Relaxed surfaces of Au4Pd4Nb7Pt12 (Cm)

Miller indices refer to the conventional cell with roughly a = 4.9 Å, b = 8.5 Å, c = 20.8 Å, beta = 90.6°. A slab's termination, or an adsorbate's site, needn't be the most stable one. Unless it was free, the lattice is the bulk crystal's, which may come from another functional.

A (001) slab (4 Au, 7 Nb, 4 Pd and 12 Pt atoms), relaxed in RPBE with the first 15 atoms held:
27
Lattice="4.9336 0 0 2.4668 4.3119 0 0 0 33.391" pbc="T T F"
Au 4.069 0 6.061
Pd 1.621 1.411 6.195
Pd 4.088 2.901 6.195
Nb 2.45 0 8.381
Pt 4.863 1.425 8.532
Pt 2.396 2.887 8.532
Nb 0.655 0 10.8
Pt 3.12 1.404 10.773
Pt 5.587 2.908 10.773
Nb 3.945 0 13.097
Pt 1.477 1.413 13.097
Pt 3.943 2.898 13.097
Nb 2.296 0 15.411
Pt 4.767 1.416 15.412
Pt 2.3 2.896 15.412
Nb 0.658 0 17.729
Pt 3.127 1.415 17.726
Pt 5.594 2.897 17.726
Nb 3.939 0 20.018
Pt 1.483 1.403 20.068
Pt 3.95 2.909 20.068
Nb 2.096 0 22.325
Pd 4.627 1.432 22.328
Pd 2.161 2.88 22.328
Au 0.51 0 24.739
Au 2.947 1.42 24.772
Au 5.414 2.892 24.772

A (001) slab with H added as an adsorbate (12 Au, 1 H, 21 Nb, 12 Pd and 36 Pt atoms), relaxed in RPBE with the first 45 atoms held:
82
Lattice="7.4004 4.3119 0 -7.4004 4.3119 0 0 0 33.391" pbc="T T F"
Au -1.974 1.42 6.125
Au -4.441 2.892 6.125
Au 0.493 2.892 6.125
Au -6.878 4.312 6.149
Au -1.944 4.312 6.149
Au 2.99 4.312 6.149
Au -4.441 5.732 6.125
Au 0.493 5.732 6.125
Au -1.974 7.204 6.125
Pd -0.294 1.431 8.563
Pd -2.76 2.881 8.563
Pd 2.173 2.881 8.563
Nb -5.29 4.312 8.57
Nb -0.357 4.312 8.57
Nb 4.577 4.312 8.57
Pd -2.76 5.743 8.563
Pd 2.173 5.743 8.563
Pd -0.294 7.193 8.563
Pt 1.488 1.408 10.822
Pt -0.979 2.904 10.822
Pt 3.954 2.904 10.822
Pt -0.979 5.72 10.822
Pt 3.954 5.72 10.822
Pt 1.488 7.216 10.822
Nb -3.446 4.312 10.88
Nb 1.487 4.312 10.88
Nb 6.421 4.312 10.88
Pt -1.809 1.416 13.166
Pt -4.276 2.896 13.166
Pt 0.658 2.896 13.166
Nb -6.75 4.312 13.157
Nb -1.817 4.312 13.157
Nb 3.117 4.312 13.157
Pt -4.276 5.728 13.166
Pt 0.658 5.728 13.166
Pt -1.809 7.208 13.166
Pt -0.166 1.416 15.479
Pt -2.633 2.896 15.479
Pt 2.3 2.896 15.479
Nb -5.105 4.312 15.48
Nb -0.171 4.312 15.48
Nb 4.763 4.312 15.48
Pt -2.633 5.727 15.479
Pt 2.3 5.727 15.479
Pt -0.166 7.208 15.479
Pt 1.481 1.411 17.794
Pt -0.987 2.899 17.793
Pt 3.944 2.899 17.794
Nb -3.463 4.312 17.791
Nb 1.471 4.312 17.789
Nb 6.405 4.312 17.793
Pt -0.987 5.724 17.793
Pt 3.944 5.725 17.794
Pt 1.481 7.213 17.794
Pt -1.81 1.401 20.107
Pt -4.273 2.91 20.113
Pt 0.659 2.909 20.101
Nb -6.739 4.312 20.105
Nb -1.808 4.312 20.1
Nb 3.132 4.312 20.098
Pt -4.273 5.713 20.113
Pt 0.659 5.715 20.101
Pt -1.81 7.223 20.107
Pt -0.052 1.429 22.354
Pt -2.524 2.889 22.361
Pt 2.411 2.886 22.361
Pt -2.524 5.735 22.361
Pt 2.411 5.738 22.361
Pt -0.052 7.194 22.354
Nb -4.932 4.312 22.49
Nb 0.01 4.312 22.492
Nb 4.94 4.312 22.509
Pd 1.651 1.4 24.738
Pd -0.811 2.905 24.693
Pd 4.122 2.907 24.693
Pd -0.811 5.719 24.693
Pd 4.122 5.716 24.693
Pd 1.651 7.224 24.738
Au 1.634 4.312 24.821
Au 6.56 4.312 24.827
Au -3.263 4.312 24.854
H -4.988 4.312 25.674

A (001) slab with H added as an adsorbate (12 Au, 1 H, 21 Nb, 12 Pd and 36 Pt atoms), relaxed in RPBE with the first 45 atoms held:
82
Lattice="7.4004 4.3119 0 -7.4004 4.3119 0 0 0 33.391" pbc="T T F"
Au -3.331 4.312 6.061
Au 1.603 4.312 6.061
Au 6.536 4.312 6.061
Pd 1.621 1.411 6.195
Pd -0.846 2.901 6.195
Pd 4.088 2.901 6.195
Pd -0.846 5.723 6.195
Pd 4.088 5.723 6.195
Pd 1.621 7.212 6.195
Nb -4.95 4.312 8.381
Nb -0.017 4.312 8.381
Nb 4.917 4.312 8.381
Pt -0.071 1.425 8.532
Pt -2.537 2.887 8.532
Pt 2.396 2.887 8.532
Pt -2.537 5.737 8.532
Pt 2.396 5.737 8.532
Pt -0.071 7.199 8.532
Pt -1.813 1.404 10.773
Pt -4.28 2.908 10.773
Pt 0.654 2.908 10.773
Nb -6.745 4.312 10.8
Nb -1.812 4.312 10.8
Nb 3.122 4.312 10.8
Pt -4.28 5.716 10.773
Pt 0.654 5.716 10.773
Pt -1.813 7.22 10.773
Pt 1.477 1.413 13.097
Pt -0.99 2.898 13.097
Pt 3.943 2.898 13.097
Nb -3.456 4.312 13.097
Nb 1.478 4.312 13.097
Nb 6.411 4.312 13.097
Pt -0.99 5.725 13.097
Pt 3.943 5.725 13.097
Pt 1.477 7.21 13.097
Pt -0.166 1.416 15.412
Pt -2.633 2.896 15.412
Pt 2.3 2.896 15.412
Nb -5.105 4.312 15.411
Nb -0.171 4.312 15.411
Nb 4.763 4.312 15.411
Pt -2.633 5.727 15.412
Pt 2.3 5.727 15.412
Pt -0.166 7.208 15.412
Pt -1.805 1.417 17.732
Pt -4.274 2.897 17.724
Pt 0.656 2.897 17.724
Nb -6.746 4.312 17.726
Nb -1.81 4.312 17.731
Nb 3.131 4.312 17.724
Pt -4.274 5.727 17.724
Pt 0.656 5.726 17.724
Pt -1.805 7.207 17.732
Nb -3.445 4.312 20.014
Nb 1.485 4.312 20.006
Nb 6.415 4.312 20.033
Pt 1.482 1.407 20.055
Pt -0.978 2.908 20.081
Pt 3.954 2.909 20.069
Pt -0.978 5.715 20.081
Pt 3.954 5.715 20.069
Pt 1.482 7.217 20.055
Pd -0.273 1.409 22.346
Pd -2.744 2.881 22.332
Pd 2.178 2.878 22.309
Nb -5.273 4.312 22.277
Nb -0.346 4.312 22.333
Nb 4.577 4.312 22.335
Pd -2.744 5.743 22.332
Pd 2.178 5.746 22.309
Pd -0.273 7.214 22.346
Au -4.452 2.886 24.693
Au 0.472 2.892 24.742
Au -1.954 4.312 24.75
Au 2.965 4.312 24.73
Au -4.452 5.738 24.693
Au 0.472 5.731 24.742
Au -2.003 1.424 24.768
Au -6.937 4.312 24.814
Au -2.003 7.2 24.768
H -6.616 4.312 26.395

A (001) slab with OH added as an adsorbate (12 Au, 1 H, 21 Nb, 1 O, 12 Pd and 36 Pt atoms), relaxed in RPBE with the first 45 atoms held:
83
Lattice="7.4004 4.3119 0 -7.4004 4.3119 0 0 0 33.391" pbc="T T F"
Au -1.974 1.42 6.125
Au -4.441 2.892 6.125
Au 0.493 2.892 6.125
Au -6.878 4.312 6.149
Au -1.944 4.312 6.149
Au 2.99 4.312 6.149
Au -4.441 5.732 6.125
Au 0.493 5.732 6.125
Au -1.974 7.204 6.125
Pd -0.294 1.431 8.563
Pd -2.76 2.881 8.563
Pd 2.173 2.881 8.563
Nb -5.29 4.312 8.57
Nb -0.357 4.312 8.57
Nb 4.577 4.312 8.57
Pd -2.76 5.743 8.563
Pd 2.173 5.743 8.563
Pd -0.294 7.193 8.563
Pt 1.488 1.408 10.822
Pt -0.979 2.904 10.822
Pt 3.954 2.904 10.822
Pt -0.979 5.72 10.822
Pt 3.954 5.72 10.822
Pt 1.488 7.216 10.822
Nb -3.446 4.312 10.88
Nb 1.487 4.312 10.88
Nb 6.421 4.312 10.88
Pt -1.809 1.416 13.166
Pt -4.276 2.896 13.166
Pt 0.658 2.896 13.166
Nb -6.75 4.312 13.157
Nb -1.817 4.312 13.157
Nb 3.117 4.312 13.157
Pt -4.276 5.728 13.166
Pt 0.658 5.728 13.166
Pt -1.809 7.208 13.166
Pt -0.166 1.416 15.479
Pt -2.633 2.896 15.479
Pt 2.3 2.896 15.479
Nb -5.105 4.312 15.48
Nb -0.171 4.312 15.48
Nb 4.763 4.312 15.48
Pt -2.633 5.727 15.479
Pt 2.3 5.727 15.479
Pt -0.166 7.208 15.479
Pt 1.479 1.411 17.798
Pt -0.992 2.901 17.796
Pt 3.943 2.898 17.795
Nb -3.461 4.314 17.79
Nb 1.467 4.313 17.79
Nb 6.405 4.308 17.796
Pt -0.991 5.73 17.799
Pt 3.943 5.723 17.791
Pt 1.478 7.211 17.791
Pt -1.82 1.394 20.105
Pt -4.279 2.91 20.104
Pt 0.648 2.912 20.1
Nb -6.756 4.311 20.1
Nb -1.815 4.319 20.108
Nb 3.124 4.314 20.091
Pt -4.272 5.713 20.11
Pt 0.653 5.717 20.112
Pt -1.805 7.209 20.147
Pt -0.082 1.432 22.346
Pt 2.391 2.892 22.342
Pt -2.542 2.887 22.353
Pt -2.549 5.729 22.4
Pt 2.401 5.735 22.354
Pt -0.034 7.203 22.406
Nb -4.966 4.314 22.462
Nb -0.006 4.315 22.496
Nb 4.915 4.315 22.509
Pd 1.581 1.463 24.664
Pd -0.86 2.926 24.682
Pd 4.073 2.934 24.698
Pd -0.848 5.744 24.71
Pd 4.086 5.718 24.658
Pd 1.587 7.275 24.723
Au 1.591 4.328 24.826
Au 6.513 4.339 24.844
Au -3.322 4.392 24.815
O -4.53 3.253 26.48
H -4.911 3.95 27.044

A (001) slab with OH added as an adsorbate (12 Au, 1 H, 21 Nb, 1 O, 12 Pd and 36 Pt atoms), relaxed in RPBE with the first 45 atoms held:
83
Lattice="7.4004 4.3119 0 -7.4004 4.3119 0 0 0 33.391" pbc="T T F"
Au -1.974 1.42 6.125
Au -4.441 2.892 6.125
Au 0.493 2.892 6.125
Au -6.878 4.312 6.149
Au -1.944 4.312 6.149
Au 2.99 4.312 6.149
Au -4.441 5.732 6.125
Au 0.493 5.732 6.125
Au -1.974 7.204 6.125
Pd -0.294 1.431 8.563
Pd -2.76 2.881 8.563
Pd 2.173 2.881 8.563
Nb -5.29 4.312 8.57
Nb -0.357 4.312 8.57
Nb 4.577 4.312 8.57
Pd -2.76 5.743 8.563
Pd 2.173 5.743 8.563
Pd -0.294 7.193 8.563
Pt 1.488 1.408 10.822
Pt -0.979 2.904 10.822
Pt 3.954 2.904 10.822
Pt -0.979 5.72 10.822
Pt 3.954 5.72 10.822
Pt 1.488 7.216 10.822
Nb -3.446 4.312 10.88
Nb 1.487 4.312 10.88
Nb 6.421 4.312 10.88
Pt -1.809 1.416 13.166
Pt -4.276 2.896 13.166
Pt 0.658 2.896 13.166
Nb -6.75 4.312 13.157
Nb -1.817 4.312 13.157
Nb 3.117 4.312 13.157
Pt -4.276 5.728 13.166
Pt 0.658 5.728 13.166
Pt -1.809 7.208 13.166
Pt -0.166 1.416 15.479
Pt -2.633 2.896 15.479
Pt 2.3 2.896 15.479
Nb -5.105 4.312 15.48
Nb -0.171 4.312 15.48
Nb 4.763 4.312 15.48
Pt -2.633 5.727 15.479
Pt 2.3 5.727 15.479
Pt -0.166 7.208 15.479
Pt 1.477 1.413 17.793
Pt -0.989 2.9 17.794
Pt 3.945 2.902 17.793
Nb -3.461 4.312 17.796
Nb 1.47 4.313 17.79
Nb 6.404 4.317 17.794
Pt -0.987 5.725 17.8
Pt 3.945 5.729 17.797
Pt 1.475 7.212 17.794
Pt -1.815 1.412 20.122
Pt -4.263 2.915 20.126
Pt 0.653 2.913 20.108
Nb -6.738 4.315 20.102
Nb -1.815 4.319 20.106
Nb 3.122 4.322 20.097
Pt -4.285 5.717 20.106
Pt 0.662 5.718 20.11
Pt -1.816 7.229 20.104
Pt -0.054 1.413 22.362
Pt -2.484 2.907 22.423
Pt 2.395 2.888 22.358
Pt -2.547 5.751 22.351
Pt 2.407 5.752 22.351
Pt -0.07 7.195 22.35
Nb -4.953 4.331 22.526
Nb -0.025 4.319 22.483
Nb 4.919 4.315 22.493
Pd 1.568 1.437 24.727
Pd -0.916 2.889 24.74
Pd 4.057 2.901 24.698
Pd -0.871 5.713 24.693
Pd 4.067 5.722 24.708
Pd 1.604 7.228 24.703
Au -3.372 4.335 24.844
Au 6.498 4.256 24.805
Au 1.616 4.373 24.771
O 0.133 2.395 26.502
H 0.403 3.182 27.007

A (001) slab with OH added as an adsorbate (12 Au, 1 H, 21 Nb, 1 O, 12 Pd and 36 Pt atoms), relaxed in RPBE with the first 45 atoms held:
83
Lattice="7.4004 4.3119 0 -7.4004 4.3119 0 0 0 33.391" pbc="T T F"
Au -1.974 1.42 6.125
Au -4.441 2.892 6.125
Au 0.493 2.892 6.125
Au -6.878 4.312 6.149
Au -1.944 4.312 6.149
Au 2.99 4.312 6.149
Au -4.441 5.732 6.125
Au 0.493 5.732 6.125
Au -1.974 7.204 6.125
Pd -0.294 1.431 8.563
Pd -2.76 2.881 8.563
Pd 2.173 2.881 8.563
Nb -5.29 4.312 8.57
Nb -0.357 4.312 8.57
Nb 4.577 4.312 8.57
Pd -2.76 5.743 8.563
Pd 2.173 5.743 8.563
Pd -0.294 7.193 8.563
Pt 1.488 1.408 10.822
Pt -0.979 2.904 10.822
Pt 3.954 2.904 10.822
Pt -0.979 5.72 10.822
Pt 3.954 5.72 10.822
Pt 1.488 7.216 10.822
Nb -3.446 4.312 10.88
Nb 1.487 4.312 10.88
Nb 6.421 4.312 10.88
Pt -1.809 1.416 13.166
Pt -4.276 2.896 13.166
Pt 0.658 2.896 13.166
Nb -6.75 4.312 13.157
Nb -1.817 4.312 13.157
Nb 3.117 4.312 13.157
Pt -4.276 5.728 13.166
Pt 0.658 5.728 13.166
Pt -1.809 7.208 13.166
Pt -0.166 1.416 15.479
Pt -2.633 2.896 15.479
Pt 2.3 2.896 15.479
Nb -5.105 4.312 15.48
Nb -0.171 4.312 15.48
Nb 4.763 4.312 15.48
Pt -2.633 5.727 15.479
Pt 2.3 5.727 15.479
Pt -0.166 7.208 15.479
Pt 1.479 1.412 17.79
Pt -0.991 2.898 17.798
Pt 3.948 2.899 17.793
Nb -3.458 4.312 17.793
Nb 1.468 4.312 17.786
Nb 6.403 4.312 17.789
Pt -0.991 5.725 17.798
Pt 3.948 5.724 17.793
Pt 1.479 7.212 17.79
Pt -1.815 1.404 20.125
Pt -4.279 2.91 20.105
Pt 0.655 2.912 20.1
Nb -6.748 4.312 20.096
Nb -1.813 4.312 20.119
Nb 3.129 4.312 20.089
Pt -4.279 5.714 20.105
Pt 0.655 5.712 20.1
Pt -1.815 7.22 20.125
Pt 2.414 2.891 22.342
Pt 2.414 5.732 22.342
Pt -0.049 1.425 22.354
Pt -2.532 2.897 22.388
Pt -2.532 5.726 22.388
Pt -0.049 7.199 22.354
Nb -4.944 4.312 22.484
Nb 0.025 4.312 22.502
Nb 4.931 4.312 22.509
Pd 1.641 1.414 24.671
Pd -0.778 2.894 24.695
Pd 4.131 2.907 24.689
Pd -0.778 5.73 24.695
Pd 4.131 5.717 24.689
Pd 1.641 7.209 24.671
Au -3.259 4.312 24.816
Au 1.656 4.312 24.832
Au 6.572 4.312 24.835
O -3.243 4.312 26.903
H -4.168 4.312 27.209
